Relaxed crystal structures

La2Dy3Pt4 (P21/c), relaxed in r2SCAN:
{"group": "P2_1/c", "cell": {"a": 7.587, "b": 7.625, "c": 8.016, "beta": 109.28}, "sites": [["La", "4e", 0.3021, 0.1762, 0.4114], ["Dy", "2a", 0, 0, 0], ["Dy", "4e", 0.254, 0.6617, 0.2503], ["Pt", "4e", -0.0004, 0.1352, 0.6262], ["Pt", "4e", 0.4061, 0.5406, 0.6318]]}

La3Pt4 (R-3), relaxed in r2SCAN:
{"group": "R-3", "cell": {"a": 13.935, "c": 5.828}, "sites": [["La", "18f", 0.0419, 0.2085, 0.2413], ["Pt", "3a", 0, 0, 0], ["Pt", "3b", 0, 0, 0.5], ["Pt", "18f", 0.0545, 0.4452, 0.3876]]}

La5Pt6 (Cmmm), relaxed in r2SCAN:
{"group": "Cmmm", "cell": {"a": 4.3, "b": 31.41, "c": 4.034}, "sites": [["La", "2a", 0, 0, 0], ["La", "4i", 0, 0.3847, 0], ["La", "4j", 0, 0.199, 0.5], ["Pt", "4i", 0, 0.2833, 0], ["Pt", "4j", 0, 0.1012, 0.5], ["Pt", "4j", 0, 0.4579, 0.5]]}

La7Pt5 (C2/m), relaxed in r2SCAN:
{"group": "C2/m", "cell": {"a": 13.989, "b": 4.129, "c": 12.743, "beta": 104.24}, "sites": [["La", "2a", 0, 0, 0], ["La", "4i", 0.1554, 0, 0.5519], ["La", "4i", 0.24, 0, 0.8591], ["La", "4i", 0.4568, 0, 0.7155], ["Pt", "2d", 0, 0.5, 0.5], ["Pt", "4i", 0.1974, 0, 0.3188], ["Pt", "4i", 0.384, 0, 0.0758]]}

La3Pt2 (R-3), relaxed in r2SCAN:
{"group": "R-3", "cell": {"a": 9.126, "c": 17.44}, "sites": [["La", "3a", 0, 0, 0], ["La", "6c", 0, 0, 0.1988], ["La", "18f", 0.0143, 0.2627, 0.5913], ["Pt", "18f", 0.0171, 0.6141, 0.5716]]}

La3Dy (I4/mmm), relaxed in r2SCAN:
{"group": "I4/mmm", "cell": {"a": 5.227, "c": 10.472}, "sites": [["La", "2a", 0, 0, 0], ["La", "4d", 0, 0.5, 0.25], ["Dy", "2b", 0, 0, 0.5]]}
